Relaxed structures: Fm-3m ZrN(100) on I-4 BAsO4(100)

6 cells of ZrN(100) on 2 of BAsO4(100), with [001] along [010]; the film is strained by −1.0% and −2.9% in the plane and +0.8% along its normal. The learned potential PET-MAD placed the film on the substrate, for up to three pairs of terminations. DFT then relaxed up to 6 Å on each side of the interface, with the rest of the substrate held and the rest of the film rigid, and the same atoms of each slab alone.

The interface (18 As, 18 B, 36 N, 72 O and 36 Zr atoms), relaxed in r2SCAN+rVV10:
180
Lattice="4.4472 0 0 0 13.6092 0 0 0 48" pbc="T T F"
O 2.957 4.058 6.923
O 2.957 10.863 6.923
O 0.923 5.933 7.615
O 0.923 12.737 7.615
As 2.28 4.945 8.062
As 2.28 11.75 8.062
B 0.138 6.535 8.559
B 0.138 13.34 8.559
O 3.295 6.198 8.807
O 3.295 13.002 8.807
O 0.7 0.785 9.267
O 0.7 7.59 9.267
O 1.547 4.258 9.463
O 1.547 11.063 9.463
O 3.2 2.603 9.744
O 3.2 9.407 9.744
B 2.213 3.441 10.446
B 2.213 10.245 10.446
As 4.418 1.728 10.495
As 4.418 8.532 10.495
O 1.208 2.638 11.178
O 1.208 9.442 11.178
O 2.947 4.206 11.471
O 2.947 11.011 11.471
O 3.715 0.8 11.712
O 3.715 7.605 11.712
O 0.993 6.006 11.978
O 0.993 12.811 11.978
B 0 0 12.705
As 2.224 5.103 12.705
B 0 6.805 12.705
As 2.224 11.908 12.705
O 3.455 6.006 13.438
O 3.455 12.811 13.438
O 0.734 0.798 13.697
O 0.734 7.603 13.697
O 1.49 4.2 13.936
O 1.49 11.005 13.936
O 3.216 2.604 14.195
O 3.216 9.409 14.195
As 0 1.701 14.928
B 2.224 3.402 14.928
As 0 8.506 14.928
B 2.224 10.207 14.928
O 1.232 2.604 15.662
O 1.232 9.409 15.662
O 2.957 4.2 15.92
O 2.957 11.005 15.92
O 3.714 0.798 16.16
O 3.714 7.603 16.16
O 0.992 6.006 16.418
O 0.992 12.811 16.418
B 0 0 17.152
As 2.224 5.103 17.152
B 0 6.805 17.152
As 2.224 11.908 17.152
O 3.455 6.006 17.886
O 3.455 12.811 17.886
O 0.734 0.798 18.144
O 0.734 7.603 18.144
O 1.49 4.2 18.383
O 1.49 11.005 18.383
O 3.216 2.604 18.642
O 3.216 9.409 18.642
As 0 1.701 19.375
B 2.224 3.402 19.375
As 0 8.506 19.375
B 2.224 10.207 19.375
O 1.232 2.604 20.109
O 1.232 9.409 20.109
O 2.957 4.2 20.367
O 2.957 11.005 20.367
O 3.714 0.798 20.607
O 3.714 7.603 20.607
O 0.992 6.006 20.866
O 0.992 12.811 20.866
As 2.225 5.113 21.59
B 4.443 6.802 21.599
As 2.201 11.88 21.599
B 4.428 13.588 21.586
O 3.452 6.01 22.318
O 3.429 12.788 22.32
O 0.699 0.778 22.575
O 0.702 7.598 22.624
O 1.462 10.911 22.764
O 3.211 2.691 22.943
O 1.498 4.297 22.869
O 3.048 9.188 23.266
As 4.422 1.803 23.692
B 2.241 3.436 23.802
As 4.4 8.429 23.887
B 2.106 10.19 23.887
O 1.25 2.583 24.442
O 1.063 9.456 24.61
O 2.779 11.024 24.802
O 3.001 4.073 24.852
O 3.653 1.073 25.023
O 4.053 7.378 25.205
O 0.851 13.036 25.257
O 1.005 5.534 25.668
B 4.438 0.28 25.892
As 2.324 12.253 25.942
B 0.624 6.793 26.016
As 2.413 4.647 26.364
O 1.549 3.287 27.09
O 1.096 7.418 27.114
O 4.273 0.512 27.215
O 1.471 11.366 27.211
Zr 1.422 2.811 29.008
Zr 3.691 0.53 29.119
Zr 1.382 7.359 29.087
Zr 1.417 11.838 29.131
N 1.497 0.531 29.397
N 3.65 2.803 29.357
N 1.388 5.092 29.382
Zr 3.615 5.08 29.356
N 3.593 7.341 29.367
N 1.397 9.577 29.429
Zr 3.622 9.6 29.4
N 3.644 11.867 29.392
N 3.657 0.533 31.532
N 1.417 2.799 31.524
N 3.627 5.056 31.544
N 1.396 7.33 31.541
N 1.417 11.873 31.549
Zr 1.434 0.539 31.622
Zr 3.641 2.779 31.619
Zr 1.403 5.058 31.637
Zr 3.621 7.325 31.648
N 3.628 9.608 31.552
Zr 3.64 11.901 31.646
Zr 1.405 9.599 31.666
N 1.413 0.529 33.936
Zr 3.636 0.529 33.936
Zr 1.413 2.798 33.936
N 3.636 2.798 33.936
N 1.413 5.066 33.936
Zr 3.636 5.066 33.936
Zr 1.413 7.334 33.936
N 3.636 7.334 33.936
N 1.413 9.602 33.936
Zr 3.636 9.602 33.936
Zr 1.413 11.87 33.936
N 3.636 11.87 33.936
Zr 1.413 0.529 36.245
N 3.636 0.529 36.245
N 1.413 2.798 36.245
Zr 3.636 2.798 36.245
Zr 1.413 5.066 36.245
N 3.636 5.066 36.245
N 1.413 7.334 36.245
Zr 3.636 7.334 36.245
Zr 1.413 9.602 36.245
N 3.636 9.602 36.245
N 1.413 11.87 36.245
Zr 3.636 11.87 36.245
Zr 3.634 0.528 38.535
Zr 1.411 2.796 38.535
Zr 3.634 5.064 38.535
Zr 1.411 7.332 38.535
Zr 3.634 9.601 38.535
Zr 1.411 11.869 38.535
N 1.412 0.527 38.568
N 3.636 2.796 38.568
N 1.412 5.064 38.568
N 3.636 7.332 38.568
N 1.412 9.6 38.568
N 3.636 11.868 38.568
Zr 1.412 0.529 40.737
Zr 3.635 2.797 40.737
Zr 1.412 5.065 40.737
Zr 3.635 7.333 40.737
Zr 1.412 9.601 40.737
Zr 3.635 11.87 40.737
N 3.636 0.529 40.957
N 1.413 2.797 40.957
N 3.636 5.065 40.957
N 1.413 7.333 40.957
N 3.636 9.601 40.957
N 1.413 11.87 40.957

The strained slab of Fm-3m ZrN(100) alone (36 N and 36 Zr atoms), relaxed in r2SCAN+rVV10:
72
Lattice="4.4472 0 0 0 13.6092 0 0 0 25.6" pbc="T T F"
N 1.556 0.868 6.954
N 3.779 3.136 6.954
N 1.556 5.404 6.954
N 3.779 7.673 6.954
N 1.556 9.941 6.954
N 3.779 12.209 6.954
Zr 3.779 0.868 7.129
Zr 1.556 3.136 7.129
Zr 3.779 5.404 7.129
Zr 1.556 7.673 7.129
Zr 3.779 9.941 7.129
Zr 1.556 12.209 7.129
Zr 1.556 0.868 9.348
N 3.779 0.868 9.329
N 1.556 3.136 9.329
Zr 3.779 3.136 9.348
Zr 1.556 5.405 9.348
N 3.779 5.404 9.329
N 1.556 7.673 9.329
Zr 3.779 7.673 9.348
Zr 1.556 9.941 9.348
N 3.779 9.941 9.329
N 1.556 12.209 9.329
Zr 3.779 12.209 9.348
N 1.556 0.868 11.645
Zr 3.779 0.868 11.645
Zr 1.556 3.136 11.645
N 3.779 3.136 11.645
N 1.556 5.404 11.645
Zr 3.779 5.404 11.645
Zr 1.556 7.673 11.645
N 3.779 7.673 11.645
N 1.556 9.941 11.645
Zr 3.779 9.941 11.645
Zr 1.556 12.209 11.645
N 3.779 12.209 11.645
Zr 1.556 0.868 13.954
N 3.779 0.868 13.954
N 1.556 3.136 13.954
Zr 3.779 3.136 13.954
Zr 1.556 5.404 13.954
N 3.779 5.404 13.954
N 1.556 7.673 13.954
Zr 3.779 7.673 13.954
Zr 1.556 9.941 13.954
N 3.779 9.941 13.954
N 1.556 12.209 13.954
Zr 3.779 12.209 13.954
Zr 3.777 0.866 16.244
Zr 1.554 3.134 16.244
Zr 3.777 5.403 16.244
Zr 1.554 7.671 16.244
Zr 3.777 9.939 16.244
Zr 1.554 12.207 16.244
N 1.555 0.866 16.277
N 3.779 3.134 16.277
N 1.555 5.402 16.277
N 3.779 7.671 16.277
N 1.555 9.939 16.277
N 3.779 12.207 16.277
Zr 1.555 0.867 18.446
Zr 3.779 3.135 18.446
Zr 1.555 5.404 18.446
Zr 3.779 7.672 18.446
Zr 1.555 9.94 18.446
Zr 3.779 12.208 18.446
N 3.779 0.867 18.667
N 1.556 3.135 18.667
N 3.779 5.404 18.667
N 1.556 7.672 18.667
N 3.779 9.94 18.667
N 1.556 12.208 18.667
